Relaxed structures: P42/mnm GeO2(100) on C2/m Al2O3(100)

4 cells of GeO2(100) on 3 of Al2O3(100), with [001] along [001]; the film is strained by −1.0% and −2.5% in the plane and +1.9% along its normal. The learned potential PET-MAD placed the film on the substrate, for up to three pairs of terminations. DFT then relaxed up to 6 Å on each side of the interface, with the rest of the substrate held and the rest of the film rigid, and the same atoms of each slab alone.

The strained slab of P42/mnm GeO2(100) alone (32 Ge and 64 O atoms), relaxed in r2SCAN+rVV10:
96
Lattice="0 5.6097 0 -8.7086 0 0 0 0 30.72" pbc="T T F"
O -5.048 1.38 6.559
O -0.694 1.38 6.559
O -5.048 4.185 6.56
O -0.693 4.186 6.56
Ge -4.498 2.783 7.533
Ge -0.143 2.783 7.532
Ge -4.497 5.588 7.533
Ge -0.143 5.588 7.533
O -7.765 1.381 8.289
O -3.41 1.38 8.289
O -7.765 4.185 8.29
O -3.411 4.185 8.29
O -5.658 2.784 8.96
O -1.303 2.783 8.96
O -5.658 5.588 8.96
O -1.304 5.588 8.96
Ge -6.602 1.381 9.755
Ge -2.247 1.381 9.755
Ge -6.602 4.186 9.756
Ge -2.247 4.185 9.756
O -7.478 2.783 10.594
O -3.124 2.783 10.595
O -7.478 5.588 10.594
O -3.123 5.588 10.595
O -5.304 1.381 11.161
O -0.95 1.38 11.161
O -5.304 4.185 11.161
O -0.949 4.185 11.161
Ge -4.427 2.782 11.998
Ge -0.073 2.782 11.998
Ge -4.427 5.587 11.998
Ge -0.073 5.587 11.998
O -7.922 1.383 12.857
O -3.568 1.383 12.857
O -7.922 4.188 12.857
O -3.568 4.188 12.857
O -5.745 2.786 13.382
O -1.391 2.786 13.382
O -5.745 5.591 13.382
O -1.391 5.591 13.382
Ge -6.604 1.38 14.24
Ge -2.25 1.38 14.24
Ge -6.604 4.184 14.24
Ge -2.25 4.184 14.24
O -7.463 2.78 15.099
O -3.109 2.78 15.099
O -7.463 5.584 15.099
O -3.109 5.584 15.099
O -5.287 1.377 15.624
O -0.932 1.377 15.624
O -5.287 4.182 15.624
O -0.932 4.182 15.624
Ge -4.427 2.782 16.481
Ge -0.073 2.782 16.481
Ge -4.427 5.587 16.481
Ge -0.073 5.587 16.481
O -7.922 1.383 17.34
O -3.568 1.383 17.34
O -7.922 4.188 17.34
O -3.568 4.188 17.34
O -5.745 2.786 17.864
O -1.391 2.786 17.864
O -5.745 5.591 17.864
O -1.391 5.591 17.864
Ge -6.604 1.38 18.723
Ge -2.25 1.38 18.723
Ge -6.604 4.184 18.723
Ge -2.25 4.184 18.723
O -7.476 2.783 19.566
O -3.121 2.783 19.566
O -7.476 5.588 19.566
O -3.121 5.588 19.566
O -5.296 1.381 20.13
O -0.942 1.381 20.13
O -5.296 4.186 20.13
O -0.942 4.186 20.13
Ge -4.422 2.782 20.967
Ge -0.068 2.782 20.967
Ge -4.422 5.587 20.967
Ge -0.068 5.587 20.967
O -7.833 1.38 21.765
O -3.479 1.38 21.765
O -7.833 4.185 21.765
O -3.479 4.185 21.765
O -5.584 2.783 22.436
O -1.23 2.783 22.436
O -5.584 5.588 22.436
O -1.23 5.588 22.436
Ge -6.669 1.379 23.192
Ge -2.315 1.379 23.192
Ge -6.669 4.184 23.192
Ge -2.315 4.184 23.192
O -7.213 2.782 24.172
O -2.858 2.782 24.172
O -7.213 5.587 24.172
O -2.858 5.587 24.172
